Relaxed structures: C2/m Sr2Ru3O10(10-1) on P63/mmc NiAs(10-11)

2 cells of Sr2Ru3O10(10-1) on 6 of NiAs(10-11), with [010] along [1-210]; the film is strained by +3.5% and −2.5% in the plane and −0.1% along its normal. The learned potential PET-MAD placed the film on the substrate, for up to three pairs of terminations. DFT then relaxed up to 6 Å on each side of the interface, with the rest of the substrate held and the rest of the film rigid, and the same atoms of each slab alone.

The interface (60 As, 60 Ni, 80 O, 24 Ru and 16 Sr atoms), relaxed in r2SCAN+rVV10:
240
Lattice="-10.7804 0 0 0 -11.7773 0 0 0 38.4" pbc="T T F"
As -7.189 -11.712 6.829
As -3.595 -11.712 6.829
As -0.002 -11.712 6.829
As -8.985 -5.824 6.829
As -5.392 -5.824 6.829
As -1.798 -5.824 6.829
As -7.188 -8.717 7.22
As -3.595 -8.717 7.22
As -0.001 -8.717 7.22
As -8.985 -2.829 7.22
As -5.391 -2.829 7.22
As -1.798 -2.829 7.22
Ni -8.986 -10.181 7.281
Ni -5.392 -10.181 7.281
Ni -1.798 -10.181 7.281
Ni -7.189 -4.292 7.281
Ni -3.595 -4.292 7.281
Ni -0.002 -4.292 7.281
Ni -7.19 -6.552 8.332
Ni -3.597 -6.552 8.332
Ni -0.003 -6.552 8.332
Ni -8.987 -0.663 8.332
Ni -5.394 -0.663 8.332
Ni -1.8 -0.663 8.332
As -8.983 -10.341 9.539
As -5.389 -10.341 9.539
As -1.796 -10.341 9.539
As -10.779 -4.453 9.539
As -7.186 -4.453 9.539
As -3.592 -4.453 9.539
Ni -7.186 -8.713 9.67
Ni -3.593 -8.713 9.67
Ni 0.001 -8.713 9.67
Ni -8.983 -2.825 9.67
Ni -5.389 -2.825 9.67
Ni -1.796 -2.825 9.67
As -8.984 -7.059 9.833
As -5.391 -7.059 9.833
As -1.797 -7.059 9.833
As -7.187 -1.17 9.833
As -3.594 -1.17 9.833
As -0.001 -1.17 9.833
Ni -7.189 -10.819 11.048
Ni -3.595 -10.819 11.048
Ni -0.002 -10.819 11.048
Ni -8.985 -4.93 11.048
Ni -5.392 -4.93 11.048
Ni -1.798 -4.93 11.048
As -7.187 -8.665 12.092
As -3.594 -8.665 12.092
As 0 -8.665 12.092
As -8.984 -2.776 12.092
As -5.39 -2.776 12.092
As -1.797 -2.776 12.092
Ni -8.984 -7.056 12.312
Ni -5.39 -7.056 12.312
Ni -1.797 -7.056 12.312
Ni -7.187 -1.167 12.312
Ni -3.594 -1.167 12.312
Ni 0 -1.167 12.312
As -8.984 -11.335 12.532
As -5.39 -11.335 12.532
As -1.797 -11.335 12.532
As -7.187 -5.447 12.532
As -3.594 -5.447 12.532
As 0 -5.447 12.532
Ni -8.961 -9.236 13.639
Ni -5.419 -9.202 13.597
Ni -1.781 -9.162 13.585
Ni -3.601 -3.309 13.625
Ni -7.159 -3.27 13.684
Ni -0.037 -3.293 13.652
As -8.925 -7.144 14.726
As -1.805 -7.011 14.733
As -3.635 -1.128 14.713
As -10.705 -0.996 14.656
As -5.365 -7.073 14.796
As -7.195 -1.058 14.798
Ni -1.85 -11.269 14.907
Ni -10.682 -5.514 14.922
Ni -7.233 -5.486 14.934
As -3.594 -9.53 15.029
Ni -3.635 -5.475 14.956
As -0.017 -9.591 15.12
As -1.788 -3.934 15.13
As -8.978 -3.764 15.148
Ni -5.348 -11.227 15.151
As -5.412 -3.865 15.238
Ni -8.963 -11.177 15.289
As -7.155 -9.622 15.267
Ni -1.696 -1.753 15.912
Ni -9.083 -1.687 16.286
Ni -5.386 -1.706 16.288
Ni -6.917 -7.568 16.492
Ni -0.384 -7.581 16.506
Ni -3.352 -7.538 16.527
Ni -9.05 -6.346 16.877
As -1.774 -11.418 17.222
Ni -3.601 -9.942 17.232
As -0.161 -5.259 17.339
Ni -10.699 -9.892 17.391
As -7.114 -5.318 17.355
As -3.622 -5.341 17.392
Ni -8.933 -3.841 17.531
Ni -1.869 -3.703 17.489
As -5.443 -11.412 17.625
Ni -7.271 -9.807 17.619
As -9.005 -11.473 17.711
Ni -5.463 -3.778 17.682
As -7.232 -2.183 17.761
As -3.566 -2.189 17.831
As -0.067 -2.201 17.879
As -1.815 -8.623 18.055
As -5.201 -8.519 18.069
As -9.145 -8.296 18.073
Ni -1.827 -6.327 18.417
Ni -5.423 -6.267 18.469
Ni -3.403 -0.103 18.73
Ni -0.307 -0.123 18.875
Ni -7.199 -0.259 19.117
O -4.449 -2.974 19.207
O -9.836 -2.932 19.18
O -4.56 -8.647 19.763
O -9.509 -7.898 19.761
O -6.237 -6.673 20.141
O -1.268 -6.353 20.143
O -6.082 -0.963 20.522
O -0.617 -0.881 20.498
O -3.394 -0.612 20.491
O -8.65 -0.597 20.621
O -6.577 -9.95 20.988
O -0.715 -9.68 20.97
Ru -0.618 -7.855 20.957
Ru -4.583 -2.119 21.044
Ru -6.042 -8.257 21.088
Ru -9.919 -2.083 21.052
Ru -2.125 -2.04 21.111
Sr -8.462 -5.876 21.165
Ru -7.515 -2.1 21.176
Sr -3.561 -5.845 21.261
O -6.051 -3.365 21.41
O -0.664 -3.242 21.39
Sr -3.2 -9.915 21.516
Sr -8.955 -9.878 21.558
O -8.733 -3.51 21.611
O -3.316 -3.459 21.632
O -2.065 -7.743 22.231
O -10.118 -7.546 22.212
O -4.731 -7.963 22.333
O -7.439 -7.796 22.325
O -7.347 -1.485 22.947
O -4.77 -1.477 22.85
O -10.171 -1.444 22.863
O -1.975 -1.333 22.869
O -6.113 -5.663 23.497
O -8.784 -11.116 23.576
O -3.44 -11.078 23.574
O -8.801 -5.864 23.635
O -3.46 -5.895 23.639
O -0.763 -5.569 23.574
Sr -6.111 -10.889 24.126
Ru -10.322 -6.966 24.135
Ru -7.343 -7.043 24.142
Ru -1.943 -7.013 24.115
Ru -8.796 -1.16 24.149
Ru -3.416 -1.128 24.127
Sr -0.705 -10.897 24.185
Ru -4.937 -7.05 24.168
Sr -6.025 -3.242 24.22
Sr -0.704 -3.159 24.214
O -0.707 -8.419 24.591
O -8.845 -8.152 24.61
O -3.411 -8.165 24.622
O -6.137 -8.449 24.72
O -8.794 -2.924 24.709
O -3.362 -2.906 24.686
O -10.123 -0.739 25.428
O -7.462 -0.727 25.425
O -4.733 -0.739 25.428
O -2.072 -0.727 25.425
O -10.157 -6.282 25.933
O -7.425 -6.294 25.934
O -4.766 -6.282 25.933
O -2.035 -6.294 25.934
O -8.777 -10.351 26.603
O -3.386 -10.351 26.603
O -6.106 -10.606 26.681
O -0.716 -10.606 26.681
O -6.062 -4.096 26.654
O -0.672 -4.096 26.654
Sr -8.771 -3.751 27.111
Sr -3.381 -3.751 27.111
Ru -7.589 -11.757 27.161
Ru -2.199 -11.757 27.161
Ru -10.021 -11.711 27.2
Ru -4.631 -11.711 27.2
Sr -8.818 -7.965 27.24
Sr -3.428 -7.965 27.24
Ru -6.089 -5.861 27.212
Ru -0.699 -5.861 27.212
O -6.106 -1.056 27.731
O -0.715 -1.056 27.731
O -8.814 -1.349 27.768
O -3.424 -1.349 27.768
O -6.137 -7.635 27.861
O -0.747 -7.635 27.861
O -9.967 -5.57 28.468
O -4.577 -5.57 28.468
O -7.338 -5.391 28.6
O -1.948 -5.391 28.6
O -7.459 -11.069 29.006
O -2.068 -11.069 29.006
O -10.02 -10.923 28.964
O -4.629 -10.923 28.964
O -5.838 -3.334 29.267
O -0.448 -3.334 29.267
O -8.695 -3.378 29.773
O -3.305 -3.378 29.773
O -8.929 -8.713 29.987
O -3.539 -8.713 29.987
Ru -10.183 -4.629 30.104
Ru -4.793 -4.629 30.104
Sr -6.083 -8.293 30.174
Sr -0.693 -8.293 30.174
Sr -5.944 -0.982 30.218
Sr -0.553 -0.982 30.218
Ru -8.642 -10.481 30.28
Ru -3.252 -10.481 30.28
Ru -7.216 -4.482 30.279
Ru -1.826 -4.482 30.279
O -5.944 -5.913 30.88
O -0.554 -5.913 30.88
O -8.667 -5.41 31.014
O -3.277 -5.41 31.014
O -7.095 -10.247 31.244
O -1.705 -10.247 31.244
O -9.469 -11.507 31.418
O -4.079 -11.507 31.418
O -6.572 -3.447 31.594
O -1.182 -3.447 31.594

The strained slab of C2/m Sr2Ru3O10(10-1) alone (80 O, 24 Ru and 16 Sr atoms), relaxed in r2SCAN+rVV10:
120
Lattice="-10.7804 0 0 0 -11.7773 0 0 0 25.6" pbc="T T F"
O -6.742 -7.271 6.991
O -1.352 -7.271 6.991
O -8.789 -3.295 6.972
O -3.399 -3.296 6.972
O -9.827 -8.641 7.222
O -4.437 -8.641 7.222
O -6.116 -1.524 7.489
O -0.726 -1.524 7.489
O -8.828 -0.989 7.673
O -3.438 -0.989 7.673
Ru -5.906 -8.195 8.18
Ru -0.515 -8.196 8.18
Sr -8.711 -10.441 8.346
Sr -3.321 -10.441 8.346
Sr -8.397 -5.748 8.296
Sr -3.006 -5.748 8.296
Ru -10.011 -2.415 8.259
Ru -7.615 -2.393 8.262
Ru -4.62 -2.415 8.259
Ru -2.225 -2.393 8.262
O -6.186 -9.943 8.641
O -0.796 -9.943 8.641
O -6.136 -3.612 8.633
O -0.745 -3.612 8.634
O -10.103 -7.384 9.307
O -4.713 -7.384 9.307
O -8.812 -3.552 9.296
O -3.422 -3.552 9.295
O -7.274 -7.68 9.476
O -1.883 -7.679 9.476
O -10.193 -1.49 9.98
O -7.421 -1.462 9.974
O -4.803 -1.489 9.98
O -2.03 -1.462 9.974
O -8.83 -11.081 10.657
O -3.44 -11.081 10.657
O -6.156 -5.524 10.746
O -0.766 -5.524 10.746
O -8.806 -5.82 10.778
O -3.416 -5.82 10.778
Sr -6.099 -10.8 11.215
Sr -0.708 -10.8 11.215
Ru -8.807 -1.1 11.239
Ru -3.417 -1.1 11.239
Ru -7.342 -6.991 11.252
Ru -1.952 -6.991 11.252
Ru -10.309 -6.907 11.269
Ru -4.919 -6.907 11.269
Sr -6.101 -3.142 11.402
Sr -0.711 -3.142 11.402
O -8.819 -8.097 11.732
O -3.429 -8.097 11.732
O -6.059 -8.36 11.752
O -0.668 -8.36 11.752
O -8.796 -2.84 11.888
O -3.405 -2.84 11.888
O -10.132 -0.68 12.541
O -7.471 -0.669 12.537
O -4.742 -0.68 12.541
O -2.081 -0.669 12.537
O -10.165 -6.224 13.046
O -7.434 -6.236 13.047
O -4.775 -6.224 13.046
O -2.044 -6.236 13.047
O -8.786 -10.292 13.716
O -3.395 -10.292 13.716
O -6.115 -10.547 13.794
O -0.725 -10.547 13.794
O -6.071 -4.037 13.767
O -0.681 -4.037 13.767
Sr -8.78 -3.692 14.224
Sr -3.39 -3.692 14.224
Ru -10.03 -11.652 14.313
Ru -7.598 -11.698 14.273
Ru -4.64 -11.652 14.313
Ru -2.207 -11.698 14.273
Ru -6.098 -5.802 14.324
Ru -0.708 -5.802 14.324
Sr -8.827 -7.907 14.353
Sr -3.436 -7.907 14.353
O -6.114 -0.997 14.844
O -0.724 -0.997 14.844
O -8.823 -1.29 14.881
O -3.433 -1.29 14.881
O -6.146 -7.576 14.974
O -0.756 -7.576 14.974
O -9.976 -5.512 15.581
O -4.586 -5.512 15.581
O -7.347 -5.333 15.713
O -1.957 -5.333 15.713
O -7.467 -11.01 16.119
O -2.077 -11.01 16.119
O -10.028 -10.864 16.077
O -4.638 -10.864 16.077
O -5.847 -3.276 16.38
O -0.457 -3.276 16.38
O -8.704 -3.319 16.886
O -3.314 -3.319 16.886
O -8.938 -8.655 17.1
O -3.548 -8.655 17.1
Ru -10.192 -4.571 17.217
Ru -4.802 -4.571 17.217
Sr -6.092 -8.235 17.287
Sr -0.702 -8.235 17.287
Sr -5.952 -0.924 17.331
Sr -0.562 -0.924 17.331
Ru -8.651 -10.423 17.393
Ru -3.26 -10.423 17.393
Ru -7.225 -4.423 17.392
Ru -1.835 -4.423 17.392
O -5.953 -5.855 17.992
O -0.563 -5.855 17.992
O -8.676 -5.352 18.127
O -3.286 -5.352 18.127
O -7.104 -10.188 18.356
O -1.714 -10.188 18.356
O -9.478 -11.448 18.531
O -4.088 -11.448 18.531
O -6.581 -3.388 18.707
O -1.191 -3.388 18.707

The interface (60 As, 60 Ni, 80 O, 24 Ru and 16 Sr atoms), relaxed in r2SCAN+rVV10:
240
Lattice="-10.7804 0 0 0 -11.7773 0 0 0 38.4" pbc="T T F"
As -7.189 -11.712 6.874
As -3.595 -11.712 6.874
As -0.002 -11.712 6.874
As -8.985 -5.824 6.874
As -5.392 -5.824 6.874
As -1.798 -5.824 6.874
Ni -8.986 -10.181 7.327
Ni -5.392 -10.181 7.327
Ni -1.798 -10.181 7.327
As -7.188 -8.717 7.266
As -3.595 -8.717 7.266
As -0.001 -8.717 7.266
Ni -7.189 -4.292 7.327
Ni -3.595 -4.292 7.327
Ni -0.002 -4.292 7.327
As -8.985 -2.829 7.266
As -5.391 -2.829 7.266
As -1.798 -2.829 7.266
Ni -7.19 -6.552 8.377
Ni -3.597 -6.552 8.377
Ni -0.003 -6.552 8.377
Ni -8.987 -0.663 8.377
Ni -5.394 -0.663 8.377
Ni -1.8 -0.663 8.377
As -8.983 -10.341 9.585
As -5.389 -10.341 9.585
As -1.796 -10.341 9.585
As -10.779 -4.453 9.585
As -7.186 -4.453 9.585
As -3.592 -4.453 9.585
Ni -7.186 -8.713 9.716
Ni -3.593 -8.713 9.716
Ni 0.001 -8.713 9.716
Ni -8.983 -2.825 9.716
Ni -5.389 -2.825 9.716
Ni -1.796 -2.825 9.716
As -8.984 -7.059 9.879
As -5.391 -7.059 9.879
As -1.797 -7.059 9.879
As -7.187 -1.17 9.879
As -3.594 -1.17 9.879
As -0.001 -1.17 9.879
Ni -7.189 -10.819 11.093
Ni -3.595 -10.819 11.093
Ni -0.002 -10.819 11.093
Ni -8.985 -4.93 11.093
Ni -5.392 -4.93 11.093
Ni -1.798 -4.93 11.093
As -7.187 -8.665 12.137
As -3.594 -8.665 12.137
As 0 -8.665 12.137
As -8.984 -2.776 12.137
As -5.39 -2.776 12.137
As -1.797 -2.776 12.137
Ni -8.984 -7.056 12.358
Ni -5.39 -7.056 12.358
Ni -1.797 -7.056 12.358
Ni -7.187 -1.167 12.358
Ni -3.594 -1.167 12.358
Ni 0 -1.167 12.358
As -8.984 -11.335 12.578
As -5.39 -11.335 12.578
As -1.797 -11.335 12.578
As -7.187 -5.447 12.578
As -3.594 -5.447 12.578
As 0 -5.447 12.578
Ni -8.966 -9.184 13.628
Ni -5.373 -9.201 13.644
Ni -1.822 -9.19 13.64
Ni -10.755 -3.313 13.667
Ni -7.216 -3.306 13.669
Ni -3.609 -3.272 13.673
As -5.391 -7.12 14.845
As -1.81 -7.088 14.846
As -8.987 -7.005 14.799
As -7.183 -1.162 14.816
As -3.594 -1.058 14.771
Ni -3.62 -5.46 14.923
As -0.005 -1.223 14.858
Ni -9.031 -11.317 15.034
Ni -7.119 -5.463 15.002
Ni -0.086 -5.453 15.017
Ni -5.427 -11.297 15.07
Ni -1.704 -11.295 15.055
As -7.201 -9.66 15.117
As -10.767 -9.587 15.092
As -3.583 -9.691 15.193
As -8.986 -3.878 15.213
As -5.398 -3.821 15.192
As -1.814 -3.79 15.168
Ni -8.934 -1.738 16.34
Ni -5.321 -1.73 16.274
Ni -1.915 -1.686 16.337
Ni -7.234 -7.562 16.433
Ni -3.624 -7.515 16.429
Ni -10.69 -7.542 16.497
As -3.672 -5.266 17.28
As -8.985 -11.403 17.446
Ni -10.772 -9.882 17.365
Ni -7.11 -9.841 17.404
As -7.126 -5.393 17.45
As -5.361 -11.456 17.515
As -1.771 -11.391 17.479
Ni -3.521 -9.749 17.504
As -0.101 -5.394 17.461
Ni -1.81 -3.808 17.532
Ni -9.033 -3.86 17.572
Ni -5.454 -3.79 17.621
As -5.377 -8.365 17.826
As -8.952 -8.509 17.906
As -0.006 -2.26 17.936
As -1.684 -8.338 17.991
As -7.19 -2.286 18.014
As -3.65 -2.275 18.024
Ni -8.999 -6.143 18.557
Ni -5.299 -6.197 18.706
Ni -2.057 -6.06 18.701
Ni -7.228 -0.107 18.841
Ni -10.766 -0.172 18.918
Ni -3.532 -0.062 18.866
O -9.137 -7.859 19.541
O -1.183 -7.834 19.64
O -3.649 -6.871 19.652
O -6.277 -7.191 19.921
O -8.412 -5.507 20.164
O -1.953 -5.247 20.38
O -8.027 -11.52 20.474
O -2.706 -11.546 20.494
O -10.765 -11.131 20.616
O -5.367 -11.18 20.802
Ru -2.487 -7.117 21.139
Ru -7.749 -6.948 21.127
Ru -9.542 -0.87 21.067
Ru -6.577 -0.899 21.128
Ru -4.182 -0.905 21.129
Ru -1.19 -0.872 21.083
Sr -10.51 -4.68 21.278
O -8.104 -2.097 21.292
O -2.649 -2.143 21.318
Sr -4.027 -4.303 21.365
Sr -5.184 -8.791 21.496
Sr -10.504 -8.738 21.544
O -10.755 -2.291 21.54
O -5.403 -2.349 21.517
O -2.629 -8.843 21.693
O -7.837 -8.682 21.709
O -6.536 -6.309 22.287
O -1.125 -6.626 22.35
O -9.204 -6.545 22.367
O -3.82 -6.545 22.351
O -9.286 -0.18 22.843
O -6.735 -0.267 22.946
O -3.856 -0.297 22.917
O -1.304 -0.21 22.888
O -5.265 -9.94 23.616
O -7.977 -4.354 23.646
O -2.553 -4.386 23.552
O -10.668 -9.87 23.656
O -10.64 -4.676 23.698
O -5.198 -4.653 23.674
Ru -10.662 -11.66 24.135
Sr -7.917 -9.664 24.149
Sr -2.565 -9.67 24.145
Ru -5.27 -11.715 24.164
Ru -9.143 -5.817 24.171
Ru -3.745 -5.821 24.18
Ru -1.338 -5.81 24.178
Ru -6.717 -5.74 24.172
Sr -8.018 -1.931 24.313
Sr -2.51 -1.921 24.356
O -5.248 -6.937 24.644
O -7.886 -7.189 24.668
O -2.534 -7.217 24.727
O -10.617 -6.949 24.698
O -10.645 -1.687 24.684
O -5.263 -1.719 24.701
O -9.317 -11.313 25.466
O -6.589 -11.325 25.47
O -3.927 -11.313 25.466
O -1.198 -11.325 25.47
O -9.28 -5.102 25.976
O -6.622 -5.09 25.975
O -3.89 -5.102 25.976
O -1.232 -5.09 25.975
O -10.645 -9.184 26.597
O -5.254 -9.184 26.597
O -7.952 -9.44 26.684
O -2.561 -9.44 26.684
O -7.956 -2.872 26.684
O -2.566 -2.872 26.684
Sr -10.657 -2.541 27.095
Sr -5.267 -2.541 27.095
Ru -7.955 -4.648 27.243
Ru -2.565 -4.648 27.243
Ru -9.428 -10.534 27.254
Ru -6.474 -10.54 27.253
Ru -4.038 -10.534 27.254
Ru -1.084 -10.54 27.253
Sr -10.658 -6.803 27.325
Sr -5.268 -6.803 27.325
O -7.953 -11.692 27.763
O -2.562 -11.692 27.763
O -10.64 -0.147 27.849
O -5.25 -0.147 27.849
O -7.946 -6.368 27.941
O -2.556 -6.368 27.941
O -9.352 -4.196 28.521
O -6.563 -4.187 28.526
O -3.962 -4.196 28.521
O -1.173 -4.187 28.526
O -9.31 -9.726 28.952
O -6.598 -9.73 28.963
O -3.92 -9.726 28.952
O -1.208 -9.73 28.963
O -10.638 -7.734 29.781
O -5.248 -7.734 29.781
Sr -7.974 -7.635 30.042
Sr -2.584 -7.635 30.042
O -7.963 -2.306 30.206
O -2.572 -2.306 30.206
Sr -7.982 -11.445 30.271
Sr -2.592 -11.445 30.271
Ru -9.209 -3.768 30.331
Ru -6.715 -3.765 30.337
Ru -3.819 -3.768 30.331
Ru -1.325 -3.765 30.337
O -10.656 -2.515 30.322
O -5.266 -2.515 30.322
O -10.647 -11.246 30.543
O -5.257 -11.246 30.543
Ru -10.674 -9.455 30.478
Ru -5.283 -9.455 30.478
O -7.96 -5.17 30.76
O -2.57 -5.17 30.76
O -10.655 -4.831 30.955
O -5.265 -4.831 30.955
O -9.247 -9.262 31.501
O -3.857 -9.262 31.501
O -6.678 -9.235 31.531
O -1.287 -9.235 31.531

The strained slab of C2/m Sr2Ru3O10(10-1) alone (80 O, 24 Ru and 16 Sr atoms), relaxed in r2SCAN+rVV10:
120
Lattice="-10.7804 0 0 0 -11.7773 0 0 0 25.6" pbc="T T F"
O -9.293 -7.314 6.863
O -3.903 -7.311 6.868
O -6.531 -7.006 7.086
O -1.139 -7.007 7.086
O -7.988 -11.493 7.644
O -2.599 -11.494 7.644
O -10.683 -11.102 7.828
O -5.293 -11.102 7.83
O -8.075 -5.099 7.902
O -2.686 -5.098 7.9
Ru -8.047 -6.894 7.989
Ru -2.653 -6.893 7.992
Ru -9.476 -0.788 8.213
Ru -6.503 -0.784 8.217
Ru -4.086 -0.788 8.213
Ru -1.113 -0.784 8.218
Sr -10.768 -4.823 8.335
Sr -5.373 -4.825 8.335
O -5.298 -2.279 8.448
O -7.988 -2.018 8.374
O -2.597 -2.018 8.375
Sr -10.717 -8.684 8.524
Sr -5.324 -8.682 8.524
O -10.688 -2.279 8.451
O -7.928 -8.605 8.756
O -2.539 -8.608 8.755
O -9.297 -6.607 9.498
O -3.906 -6.607 9.5
O -6.629 -6.569 9.552
O -1.24 -6.569 9.55
O -9.254 -0.33 10.023
O -6.721 -0.326 10.027
O -3.864 -0.331 10.023
O -1.331 -0.324 10.027
O -10.681 -9.963 10.614
O -5.291 -9.964 10.613
O -7.969 -4.424 10.698
O -2.58 -4.423 10.698
O -10.673 -4.662 10.783
O -5.283 -4.661 10.783
Sr -7.981 -9.618 11.183
Sr -2.591 -9.618 11.182
Ru -10.678 -11.69 11.267
Ru -5.288 -11.691 11.267
Ru -9.182 -5.818 11.275
Ru -6.773 -5.824 11.278
Ru -3.792 -5.818 11.275
Ru -1.383 -5.824 11.279
Sr -7.988 -2.022 11.38
Sr -2.597 -2.022 11.38
O -10.676 -6.938 11.816
O -5.286 -6.938 11.817
O -10.679 -1.705 11.799
O -5.289 -1.705 11.799
O -7.975 -7.2 11.882
O -2.585 -7.2 11.882
O -9.349 -11.276 12.55
O -6.621 -11.288 12.554
O -3.959 -11.276 12.55
O -1.23 -11.288 12.554
O -9.312 -5.066 13.06
O -6.654 -5.054 13.059
O -3.922 -5.066 13.06
O -1.264 -5.054 13.059
O -10.677 -9.147 13.682
O -5.286 -9.147 13.682
O -7.983 -9.403 13.769
O -2.593 -9.403 13.769
O -7.987 -2.836 13.768
O -2.597 -2.836 13.768
Sr -10.689 -2.505 14.179
Sr -5.299 -2.505 14.179
Ru -9.46 -10.498 14.338
Ru -6.506 -10.503 14.338
Ru -4.07 -10.498 14.338
Ru -1.116 -10.503 14.338
Ru -7.987 -4.612 14.328
Ru -2.596 -4.612 14.328
Sr -10.69 -6.767 14.409
Sr -5.3 -6.767 14.409
O -7.984 -11.656 14.848
O -2.594 -11.656 14.848
O -10.672 -0.111 14.933
O -5.282 -0.111 14.933
O -7.978 -6.332 15.025
O -2.588 -6.332 15.025
O -9.383 -4.159 15.605
O -6.595 -4.15 15.61
O -3.993 -4.159 15.605
O -1.205 -4.15 15.61
O -9.342 -9.69 16.036
O -6.63 -9.694 16.048
O -3.952 -9.69 16.036
O -1.24 -9.694 16.048
O -10.67 -7.697 16.865
O -5.28 -7.697 16.865
Sr -8.006 -7.599 17.127
Sr -2.616 -7.599 17.127
O -7.995 -2.27 17.291
O -2.604 -2.27 17.291
Sr -8.014 -11.409 17.355
Sr -2.624 -11.409 17.355
Ru -9.241 -3.731 17.416
Ru -6.747 -3.729 17.422
Ru -3.851 -3.731 17.416
Ru -1.357 -3.729 17.422
O -10.688 -2.479 17.406
O -5.298 -2.479 17.406
O -10.679 -11.209 17.627
O -5.289 -11.209 17.627
Ru -10.706 -9.419 17.562
Ru -5.315 -9.419 17.562
O -7.992 -5.133 17.845
O -2.602 -5.133 17.845
O -10.687 -4.794 18.04
O -5.296 -4.794 18.04
O -9.279 -9.226 18.586
O -6.709 -9.198 18.615
O -3.889 -9.226 18.586
O -1.319 -9.198 18.615
